Relaxed surfaces of V4W5S (Cmcm)

Miller indices refer to the conventional cell with roughly a = 3.1 Å, b = 29.9 Å, c = 6.2 Å. A slab's termination, or an adsorbate's site, needn't be the most stable one. Unless it was free, the lattice is the bulk crystal's, which may come from another functional.

A (010) slab (2 S, 8 V and 10 W atoms), relaxed in PBEsol:
20
Lattice="3.0916 0 0 0 6.1724 0 0 0 28.7865" pbc="T T F"
S 0 4.629 7.357
V 1.546 3.106 8.309
V 1.546 6.153 8.309
W 0 1.543 9.7
V 0 4.629 9.775
W 1.546 3.095 11.291
W 1.546 6.163 11.291
W 0 1.543 12.868
W 0 4.629 12.884
V 1.546 0 14.393
V 1.546 3.086 14.393
W 0 1.543 15.902
W 0 4.629 15.918
W 1.546 0.009 17.495
W 1.546 3.077 17.495
V 0 1.543 19.011
W 0 4.629 19.087
V 1.546 0.02 20.478
V 1.546 3.067 20.478
S 0 1.543 21.43

A (112) slab (10 S, 40 V and 50 W atoms), relaxed in PBEsol:
100
Lattice="8.7368 0 0 1.094 14.9755 0 0 0 24.4778" pbc="T T F"
S 1.138 8.205 7.284
V 7.72 9.27 7.65
W 5.47 10.619 7.619
V 3.307 9.059 7.711
V 1.127 10.622 7.65
W 3.274 12.094 7.697
W 7.676 12.113 7.701
W 1.1 13.658 7.789
W 5.459 13.668 7.803
V 2.185 0.163 7.946
V 6.555 0.164 7.947
W 8.737 1.648 8.015
W 4.359 1.661 8.002
W 2.188 3.225 8.14
W 6.548 3.2 8.136
W 8.743 4.721 8.25
V 4.36 4.654 8.292
S 4.402 7.039 8.266
V 2.137 6.277 8.409
V 6.581 6.172 8.549
S 7.653 7.941 9.542
V 5.454 8.777 9.53
V 1.118 8.792 9.615
W 3.286 10.356 9.742
V 7.664 10.396 9.722
W 1.089 11.911 9.834
W 5.477 11.897 9.836
W 3.282 13.471 9.947
W 7.648 13.476 9.941
V 0.002 0.007 10.057
V 4.365 0.004 10.054
W 2.178 1.512 10.153
W 6.554 1.516 10.161
W 4.348 3.079 10.271
W 8.752 3.095 10.28
V 2.189 4.592 10.381
W 6.554 4.616 10.41
V 4.379 6.154 10.509
V 8.737 6.15 10.489
S 2.185 7.016 10.591
S 5.457 7.815 11.716
V 3.273 8.649 11.785
V 7.649 8.636 11.783
W 1.089 10.17 11.901
V 5.465 10.222 11.893
W 3.294 11.723 12.038
W 7.627 11.728 11.998
W 1.091 13.301 12.131
W 5.46 13.32 12.136
V 3.274 14.816 12.239
V 7.643 14.816 12.239
W 8.731 1.337 12.342
W 4.364 1.355 12.346
W 2.161 2.934 12.44
W 6.565 2.928 12.479
V 8.726 4.435 12.585
W 4.366 4.487 12.577
V 2.182 6.008 12.692
V 6.543 6.021 12.695
S 8.734 6.842 12.762
S 3.269 7.641 13.887
V 1.076 8.503 13.969
V 5.455 8.507 13.989
W 7.637 10.041 14.068
V 3.266 10.065 14.097
W 1.107 11.578 14.207
W 5.439 11.562 14.198
W 3.276 13.145 14.325
W 7.638 13.141 14.317
V 5.453 14.65 14.421
V 1.089 14.653 14.424
W 2.173 1.186 14.531
W 6.544 1.181 14.537
W 4.365 2.746 14.644
W 8.715 2.76 14.642
W 2.169 4.301 14.736
V 6.527 4.261 14.756
V 4.337 5.865 14.862
V 8.737 5.88 14.948
S 6.538 6.716 14.936
V 7.61 8.485 15.929
V 3.318 8.38 16.069
S 1.053 7.618 16.212
W 5.449 9.936 16.228
V 1.095 10.003 16.186
W 3.266 11.432 16.338
W 7.644 11.457 16.342
W 1.095 12.996 16.476
W 5.455 13.009 16.463
V 3.27 14.494 16.532
V 7.636 14.493 16.531
W 4.354 0.999 16.689
W 8.732 0.989 16.675
W 6.516 2.544 16.777
W 2.18 2.563 16.781
V 4.327 4.035 16.828
V 6.472 5.387 16.828
V 2.148 5.598 16.766
W 8.722 4.038 16.859
S 4.317 6.452 17.193

A (132) slab (10 S, 40 V and 50 W atoms), relaxed in PBEsol:
100
Lattice="8.7368 0 0 3.2821 15.2907 0 0 0 26.2835" pbc="T T F"
S 5.53 9.709 7.217
V 7.659 10.429 7.82
V 3.361 10.454 7.862
W 9.857 11.819 7.989
V 5.493 11.893 8.022
W 3.314 13.295 8.278
W 7.652 13.297 8.269
W 5.475 14.834 8.584
W 9.845 14.84 8.592
V 4.37 0.962 8.951
V 8.755 0.957 8.955
W 2.192 2.432 9.227
W 6.548 2.431 9.217
S 3.212 8.68 9.429
W 8.74 3.932 9.571
W 4.374 3.953 9.578
V 5.428 9.686 9.688
V 9.923 9.856 9.693
V 6.554 5.327 9.935
W 2.192 5.429 9.894
V 3.315 11.273 10.031
W 7.655 11.255 10.033
S 6.589 7.688 10.199
V 4.369 6.846 10.294
V 8.762 6.798 10.383
W 5.463 12.782 10.362
W 9.858 12.782 10.354
W 3.289 14.31 10.687
W 7.657 14.303 10.69
V 2.192 0.495 11.016
V 6.555 0.494 11.007
W 4.366 1.967 11.325
W 8.744 1.97 11.334
S 9.831 8.422 11.599
W 2.202 3.518 11.681
W 6.538 3.496 11.67
V 7.611 9.189 11.741
V 3.304 9.196 11.769
V 4.374 4.973 12.01
W 8.743 5 12.03
W 5.465 10.716 12.116
V 9.841 10.783 12.114
V 2.18 6.506 12.336
V 6.571 6.49 12.346
W 3.272 12.266 12.461
W 7.668 12.251 12.494
S 4.376 7.335 12.55
W 5.469 13.806 12.82
W 9.836 13.823 12.826
V 0 0 13.142
V 4.368 0 13.142
W 2.183 1.468 13.458
W 6.55 1.485 13.464
S 7.643 7.956 13.733
W 4.351 3.04 13.79
W 8.747 3.025 13.823
V 5.448 8.801 13.938
V 9.839 8.784 13.948
V 2.177 4.508 14.169
W 6.554 4.575 14.168
W 3.276 10.291 14.253
V 7.645 10.317 14.273
V 4.408 6.102 14.543
V 8.715 6.094 14.514
W 5.481 11.794 14.613
W 9.817 11.773 14.602
S 2.188 6.868 14.684
W 3.275 13.321 14.949
W 7.653 13.324 14.958
V 5.464 14.797 15.276
V 9.827 14.796 15.268
W 4.362 0.988 15.593
W 8.73 0.981 15.597
W 2.161 2.509 15.93
W 6.556 2.508 15.922
V 3.257 8.493 15.9
V 7.65 8.445 15.989
S 5.43 7.603 16.084
W 4.364 4.036 16.251
V 8.704 4.017 16.252
V 5.464 9.963 16.349
W 9.827 9.861 16.389
V 2.096 5.435 16.591
V 6.591 5.605 16.596
W 7.645 11.337 16.706
W 3.279 11.359 16.713
S 8.806 6.61 16.855
W 5.471 12.86 17.067
W 9.827 12.858 17.057
V 3.264 14.333 17.329
V 7.649 14.328 17.333
W 2.173 0.451 17.692
W 6.544 0.457 17.699
W 4.367 1.994 18.015
W 8.705 1.995 18.005
V 6.526 3.397 18.261
W 2.162 3.471 18.295
V 8.658 4.837 18.421
V 4.36 4.862 18.463
S 6.489 5.582 19.067

A (152) slab (10 S, 40 V and 50 W atoms), relaxed in PBEsol:
100
Lattice="8.7368 0 0 -3.2667 15.9025 0 0 0 27.7687" pbc="T T F"
S 1.161 12.077 7.106
V -1.018 12.717 7.918
V 3.28 12.672 7.887
W 5.482 13.994 8.286
V 1.119 14.07 8.327
W -1.066 15.416 8.789
W 3.299 15.405 8.788
W 0.011 0.983 9.317
W 4.381 0.982 9.311
S -1.065 10.881 9.351
V 1.083 11.889 9.551
V 5.5 11.748 9.745
V 2.198 2.316 9.885
V 6.561 2.321 9.886
W 3.301 13.102 10.227
V -1.062 13.156 10.224
W -0.004 3.729 10.359
W 4.372 3.725 10.364
W 1.104 14.606 10.77
W 5.495 14.577 10.761
W 2.186 5.156 10.92
W 6.556 5.175 10.932
W 2.191 0.146 11.318
W 6.567 0.138 11.323
S 5.417 9.892 11.336
W 4.374 6.579 11.445
V -0.004 6.464 11.479
V -1.111 10.78 11.706
V 3.351 10.93 11.774
V 0.006 1.551 11.852
V 4.376 1.561 11.855
V 6.54 7.933 12.016
V 2.191 7.856 12.098
S 0.024 8.743 12.063
W 1.111 12.279 12.19
V 5.493 12.296 12.207
W 2.191 2.966 12.388
W 6.552 2.961 12.379
W -1.087 13.744 12.765
W 3.311 13.75 12.806
W -0.011 4.425 12.95
W 4.382 4.452 12.951
W 1.106 15.234 13.35
S 3.291 9.3 13.446
W 5.481 15.239 13.357
V 6.555 5.836 13.489
W 2.186 5.875 13.518
V 1.07 10.063 13.703
V 5.503 10.058 13.751
V 2.188 0.75 13.884
V 6.556 0.75 13.884
V 4.343 7.345 14.018
V 0.039 7.34 14.066
S 6.555 8.103 14.322
W -1.077 11.528 14.251
V 3.291 11.566 14.279
W 0.004 2.169 14.419
W 4.365 2.163 14.412
W 1.121 12.977 14.819
W 5.464 12.951 14.818
W 2.196 3.659 15.004
W 6.535 3.652 14.963
W -1.082 14.436 15.381
W 3.294 14.441 15.39
W -0.002 5.123 15.579
V 4.353 5.106 15.561
S 1.085 8.659 15.706
V -1.082 9.547 15.671
V 3.306 9.469 15.753
V 5.471 15.841 15.914
V 1.103 15.851 15.916
V 6.495 6.472 15.995
V 2.22 6.622 16.063
W 5.472 10.823 16.324
V 1.113 10.939 16.29
W 6.546 1.362 16.445
S 4.429 7.51 16.433
W 2.185 1.354 16.45
W -1.077 12.247 16.849
W 3.29 12.228 16.836
W 0.006 2.796 16.999
W 4.351 2.826 17.008
W 1.113 13.673 17.41
W 5.474 13.678 17.405
V 2.172 4.246 17.545
W 6.545 4.3 17.542
V -1.089 15.086 17.884
V 3.285 15.081 17.883
V 4.346 5.655 18.024
V 0.026 5.513 18.218
S 2.174 6.522 18.417
W -0.005 0.518 18.457
W 4.365 0.517 18.452
W 2.175 1.987 18.979
W 6.547 1.998 18.981
V -0.009 3.332 19.442
W 4.365 3.409 19.483
V 2.128 4.685 19.851
V 6.566 4.73 19.881
S -0.052 5.325 20.663

A (021) slab (4 S, 16 V and 20 W atoms), relaxed in PBEsol with the first 16 atoms held:
40
Lattice="3.0916 0 0 -1.5458 16.1608 0 0 0 25.9776" pbc="T T F"
W 0 8.901 10.913
V 0 4.528 11.033
W 0 15.804 11.399
W 1.546 10.937 11.758
W 0 1.7 12.236
S 1.546 5.901 12.152
W 0 12.997 12.559
V 1.546 8.084 12.903
V 1.546 3.67 13.074
V 1.546 14.982 13.409
V 0 10.133 13.743
V 0 5.719 13.914
W 1.546 0.806 14.258
W 1.546 12.104 14.581
S 0 7.902 14.665
W 0 2.867 15.06
V 1.546 1.5 7.569
V 1.546 12.694 7.892
V 0 7.829 8.228
V 0 3.209 8.344
W 0 14.542 8.543
S 0 5.577 8.923
W 1.546 9.681 8.857
W 0 0.465 9.314
W 0 11.786 9.69
V 1.546 6.919 10.084
W 1.546 2.52 10.222
V 1.546 13.801 10.566
W 0 14.167 15.413
W 1.546 4.871 15.948
V 1.546 9.227 15.883
V 0 0.02 16.248
W 0 11.322 16.634
V 0 6.915 16.665
W 1.546 2.004 17.132
W 1.546 13.415 17.49
W 0 3.928 17.825
S 1.546 8.048 17.949
W 0 15.382 18.1
V 1.546 10.327 18.232

A (130) slab (8 S, 32 V and 40 W atoms), relaxed in PBEsol with the first 29 atoms held:
80
Lattice="6.1724 0 0 0 15.639 0 0 0 26.0537" pbc="T T F"
S 1.543 7.166 11.039
W 0.015 2.968 11.354
W 3.071 2.968 11.354
W 1.543 13.722 11.456
W 4.629 13.739 11.461
V 0.015 8.819 11.552
V 3.071 8.819 11.552
V 3.102 5.904 12.265
V 6.157 5.904 12.265
W 1.543 0.983 12.356
W 4.629 1 12.361
W 3.102 11.754 12.463
W 6.157 11.754 12.463
S 4.629 7.556 12.778
V 1.543 3.943 13.275
W 4.629 3.998 13.292
V 0 14.722 13.385
V 3.086 14.722 13.385
W 1.543 9.807 13.477
V 4.629 9.862 13.494
S 1.543 6.249 13.991
W 0.015 2.051 14.306
W 3.071 2.051 14.306
W 1.543 12.805 14.408
W 4.629 12.822 14.413
V 0.015 7.902 14.504
V 3.071 7.902 14.504
V 3.102 4.987 15.218
V 6.157 4.987 15.218
V 1.543 5.714 7.567
W 4.629 5.679 7.569
V 0.002 0.82 7.668
V 3.085 0.82 7.668
W 1.543 11.742 7.738
V 4.629 11.445 7.822
S 1.543 8.047 7.899
W 0.022 3.89 8.38
W 3.064 3.89 8.38
W 1.543 14.661 8.488
W 4.629 14.683 8.484
V 0.077 9.819 8.674
V 3.01 9.819 8.674
V 3.118 6.768 9.269
V 6.14 6.768 9.269
W 1.543 1.882 9.382
W 4.629 1.893 9.385
W 3.11 12.686 9.484
W 6.148 12.686 9.484
S 4.629 8.499 9.778
V 1.543 4.858 10.307
W 4.629 4.877 10.36
V 3.087 15.635 10.446
V 6.171 15.635 10.446
W 1.543 10.738 10.531
V 4.629 10.771 10.561
W 1.543 0.068 15.312
W 4.629 0.081 15.304
W 3.1 10.843 15.404
W 6.159 10.843 15.404
S 4.629 6.638 15.692
V 1.543 2.992 16.254
W 4.629 3.03 16.273
V 0.006 13.789 16.34
V 3.08 13.789 16.34
W 1.543 8.893 16.467
V 4.629 8.966 16.462
S 1.543 5.345 16.982
W 0.018 1.064 17.292
W 3.068 1.064 17.292
V 3.107 6.96 17.368
V 6.151 6.96 17.368
W 1.543 11.855 17.382
W 4.629 11.877 17.381
V 3.183 4.079 17.929
V 6.076 4.079 17.929
W 1.543 14.783 18.104
W 4.629 14.798 18.082
W 3.12 9.964 18.211
W 6.138 9.964 18.211
S 4.629 5.705 18.724

A (131) slab (8 S, 32 V and 40 W atoms), relaxed in PBEsol with the first 33 atoms held:
80
Lattice="6.9034 0 0 2.0769 15.5005 0 0 0 25.1321" pbc="T T F"
W 4.149 11.189 10.521
W 1.398 3.732 10.61
W 6.216 2.026 10.846
V 2.091 9.542 10.788
S 3.457 7.692 10.984
V 4.144 0.37 11.103
S 6.908 8.548 11.222
V 1.371 6.698 11.418
W 4.149 14.214 11.361
W 2.063 12.508 11.597
W 6.216 5.051 11.686
W 4.13 3.366 11.928
V 6.908 10.875 11.868
V 4.822 9.176 12.106
W 2.072 1.639 12.173
V 0 0 12.435
W 6.908 13.861 12.697
V 4.158 6.324 12.764
W 4.85 12.134 12.942
V 2.072 4.626 13.002
W 2.764 10.449 13.184
W 6.917 2.993 13.273
W 4.831 1.287 13.509
V 7.609 8.803 13.452
S 2.072 6.952 13.648
V 4.836 15.131 13.767
S 5.524 7.809 13.886
W 2.764 13.474 14.024
V 6.89 5.958 14.082
W 4.831 4.312 14.349
W 7.582 11.768 14.26
V 5.524 10.135 14.532
W 2.746 2.627 14.592
W 2.862 15.469 7.608
V 6.948 7.678 7.742
W 7.669 13.758 7.745
V 4.887 6.064 7.848
W 5.604 12.072 7.975
W 2.83 4.547 8.073
S 4.822 8.391 8.196
W 0.746 2.791 8.269
V 3.599 10.343 8.334
V 5.598 1.134 8.527
S 1.448 9.37 8.454
W 5.525 14.992 8.673
V 2.714 7.405 8.817
W 3.476 13.265 8.912
W 7.579 5.736 8.99
W 5.508 4.059 9.234
V 8.294 11.661 9.18
V 6.177 9.901 9.398
W 3.456 2.354 9.478
V 1.378 0.743 9.804
W 8.283 14.611 10.04
V 5.515 7.056 10.078
V 3.43 5.347 10.303
W 6.233 12.873 10.277
W 0.697 0.901 14.836
V 3.458 8.442 14.793
V 7.609 14.762 15.086
W 5.522 13.123 15.364
V 2.8 5.599 15.469
W 3.463 11.436 15.639
V 0.681 3.859 15.677
W 1.387 9.761 15.88
W 5.513 2.259 15.967
V 6.253 8.093 16.052
W 3.461 0.53 16.198
S 7.531 6.137 16.413
V 3.424 14.37 16.387
V 5.386 5.165 16.539
S 4.153 7.11 16.679
W 8.219 12.703 16.656
W 6.135 10.964 16.802
W 3.374 3.448 16.894
V 4.096 9.439 17.028
W 1.305 1.77 17.138
V 2.023 7.824 17.13
W 6.166 0.064 17.325
V 6.257 13.993 17.552

A (111) slab (8 S, 32 V and 40 W atoms), relaxed in PBEsol with the first 31 atoms held:
80
Lattice="6.9034 0 0 0.6923 14.9994 0 0 0 25.7286" pbc="T T F"
W 1.38 13.288 10.928
V 2.773 6.027 10.957
W 0.687 1.312 11.208
V 6.225 8.589 11.194
V 0.687 4.398 11.493
W 6.197 11.651 11.464
S 0.687 6.802 11.716
S 4.139 7.688 11.798
V 6.211 14.745 11.757
V 4.139 10.092 12.02
W 5.533 2.839 12.05
V 5.505 5.901 12.32
W 4.139 13.178 12.306
W 3.447 1.202 12.586
V 2.053 8.463 12.557
W 3.447 4.328 12.875
W 2.081 11.522 12.854
V 2.067 14.617 13.133
W 1.361 2.713 13.413
W 6.899 9.907 13.391
V 1.389 5.773 13.71
W 6.899 13.033 13.681
V 4.84 8.334 13.947
W 6.206 1.057 13.96
V 6.206 4.143 14.246
W 4.813 11.396 14.216
S 6.206 6.548 14.468
V 4.827 14.49 14.509
S 2.755 7.433 14.55
W 4.148 2.585 14.803
V 2.755 9.837 14.773
W 6.13 4.784 7.55
V 4.027 0.153 7.821
W 4.145 3.229 8.016
W 2.716 10.517 8.053
W 2.774 13.608 8.292
W 2.099 1.568 8.465
V 4.294 6.146 8.459
V 0.857 8.956 8.689
W 0.731 11.952 8.738
V 2.143 4.584 8.772
S 2.118 6.979 8.816
S 5.581 8.061 8.923
V 0.049 0.009 9.027
W 6.919 3.073 9.228
V 5.6 10.422 9.296
V 6.878 6.121 9.486
W 5.521 13.425 9.507
W 4.829 1.429 9.821
V 3.431 8.736 9.761
W 3.482 11.78 10.088
W 4.845 4.535 10.165
V 3.445 14.867 10.403
W 2.727 2.952 10.661
W 1.391 10.195 10.676
V 4.121 5.655 15.103
W 2.768 12.918 15.06
W 2.067 0.944 15.324
V 0.68 8.193 15.327
W 2.031 4.035 15.616
W 0.708 11.288 15.582
V 0.695 14.369 15.883
W 5.491 9.701 16.128
W 6.858 2.452 16.189
V 6.909 5.563 16.421
W 5.527 12.799 16.461
V 3.476 8.039 16.655
W 4.813 0.81 16.751
V 4.721 3.846 16.938
W 3.422 11.172 17.014
V 3.383 14.225 17.202
S 4.822 6.216 17.376
V 1.329 9.64 17.419
W 2.733 2.287 17.467
V 2.714 5.303 17.533
S 1.374 7.224 17.46
W 1.399 12.652 17.724
V 6.165 8.085 17.757
W 0.697 0.596 17.881
W 6.281 10.953 18.177

A (031) slab (8 S, 32 V and 40 W atoms), relaxed in PBEsol:
80
Lattice="3.0916 0 0 0 35.145 0 0 0 24.9035" pbc="T T F"
W 0 14.369 7.414
W 1.546 5.335 7.633
V 1.546 31.964 7.628
V 1.546 16.218 7.94
W 0 22.789 7.856
W 0 7.342 8.021
V 0 33.802 8.149
W 1.546 24.88 8.162
S 0 1.062 8.261
V 1.546 9.449 8.509
S 0 18.027 8.561
V 0 26.964 8.671
W 0 11.498 8.915
W 1.546 29.01 9.078
V 1.546 2.486 9.24
V 0 20.325 9.185
W 1.546 13.663 9.371
W 0 31.19 9.505
W 0 4.685 9.593
V 1.546 22.353 9.743
V 0 15.843 9.902
W 1.546 33.371 10.096
W 1.546 6.848 10.162
W 0 24.41 10.289
V 1.546 18.057 10.388
V 0 0.391 10.524
W 0 9.01 10.576
W 1.546 26.541 10.764
S 1.546 20.264 10.888
V 1.546 11.083 11.047
V 0 28.614 11.211
S 1.546 1.899 11.41
W 0 13.172 11.539
V 1.546 4.194 11.733
W 1.546 30.702 11.706
V 0 21.78 11.86
W 1.546 15.339 11.954
V 0 6.353 12.217
W 0 32.874 12.187
W 1.546 23.857 12.43
W 0 17.478 12.473
W 1.546 8.461 12.717
V 1.546 34.982 12.687
W 0 25.996 12.95
V 1.546 19.555 13.043
V 0 1.996 13.171
W 0 10.633 13.198
W 1.546 28.163 13.365
S 0 4.291 13.493
V 1.546 12.721 13.693
V 0 30.252 13.856
S 0 21.072 14.016
W 0 14.794 14.14
W 1.546 32.325 14.327
V 1.546 5.799 14.38
V 0 23.278 14.515
W 1.546 16.925 14.615
W 0 34.487 14.741
W 0 7.965 14.808
V 1.546 25.492 15.002
V 0 18.982 15.16
W 1.546 1.506 15.311
W 1.546 10.145 15.398
W 0 27.672 15.533
V 0 3.704 15.664
V 1.546 21.01 15.719
W 0 12.325 15.825
W 1.546 29.837 15.988
V 1.546 14.372 16.233
S 1.546 23.308 16.343
V 0 31.887 16.394
S 1.546 5.128 16.642
W 0 16.455 16.742
V 1.546 7.533 16.755
W 1.546 33.993 16.883
W 1.546 18.546 17.048
V 0 25.118 16.963
W 0 0.855 17.271
V 0 9.372 17.275
W 1.546 26.967 17.489

A (190) slab (10 S, 40 V and 50 W atoms), relaxed in PBEsol with the first 40 atoms held:
100
Lattice="6.1724 0 0 0 20.4114 0 0 0 25.961" pbc="T T F"
S 1.543 6.193 11.026
V 1.543 2.319 11.642
V 3.102 4.523 11.583
V 6.157 4.523 11.583
W 4.629 2.361 11.682
W 0.015 0.167 11.751
W 3.071 0.167 11.751
W 1.543 18.355 11.792
W 4.629 18.368 11.804
V 0 16.197 11.894
V 3.086 16.197 11.894
W 3.102 11.815 12.038
W 6.157 11.815 12.038
W 1.543 14.026 11.985
W 4.629 14.039 11.997
W 1.543 9.621 12.107
V 4.629 9.664 12.146
V 0.015 7.459 12.205
V 3.071 7.459 12.205
S 4.629 5.79 12.763
S 1.543 4.085 13.288
V 3.102 2.416 13.846
V 6.157 2.416 13.846
V 1.543 0.211 13.905
W 4.629 0.254 13.944
W 0.015 18.471 14.013
W 3.071 18.471 14.013
W 1.543 16.248 14.055
W 4.629 16.261 14.067
W 1.543 11.919 14.247
V 0 14.09 14.157
V 3.086 14.09 14.157
W 3.102 9.708 14.301
W 6.157 9.708 14.301
W 4.629 11.931 14.259
W 1.543 7.514 14.369
V 4.629 7.556 14.409
V 0.015 5.352 14.468
V 3.071 5.352 14.468
S 4.629 3.682 15.025
W 1.543 18.237 7.513
W 4.629 18.254 7.516
V 0.001 20.221 7.522
V 3.085 20.221 7.522
W 1.543 13.889 7.634
W 3.102 16.063 7.563
W 6.157 16.063 7.563
V 4.629 13.872 7.694
V 3.097 11.852 7.859
V 6.161 11.852 7.859
S 4.629 10.104 8.146
S 1.543 8.119 8.645
W 4.629 4.43 9.418
V 0.005 6.504 9.432
V 3.081 6.504 9.432
W 1.543 0.073 9.512
W 4.629 0.089 9.526
W 0.023 2.333 9.495
W 3.063 2.333 9.495
V 1.543 4.373 9.46
W 1.543 16.158 9.724
W 4.629 16.161 9.727
V 3.088 18.301 9.655
V 6.171 18.301 9.655
W 1.543 11.722 9.831
W 3.096 13.961 9.795
W 6.163 13.961 9.795
V 0.056 9.488 9.901
V 3.03 9.488 9.901
V 4.629 11.787 9.867
S 4.629 7.84 10.46
S 1.543 2.034 15.598
V 3.138 0.387 16.154
V 6.12 0.387 16.154
V 1.543 18.481 16.198
W 4.629 18.553 16.231
W 1.543 14.111 16.315
W 4.629 14.14 16.305
W 0.011 16.325 16.255
W 3.075 16.325 16.255
V 3.091 11.966 16.375
V 6.168 11.966 16.375
W 3.103 7.564 16.532
W 6.156 7.564 16.532
W 1.543 9.765 16.524
V 3.092 3.38 16.619
V 6.167 3.38 16.619
W 1.543 5.444 16.64
V 4.629 5.522 16.586
W 4.629 9.793 16.561
S 4.629 1.756 17.402
S 1.543 20.166 17.913
V 0.017 18.413 18.199
V 3.07 18.413 18.199
W 1.543 11.908 18.304
W 4.629 12.131 18.404
V 1.543 16.37 18.361
W 4.629 16.358 18.415
W 0.019 14.162 18.474
W 3.067 14.162 18.474
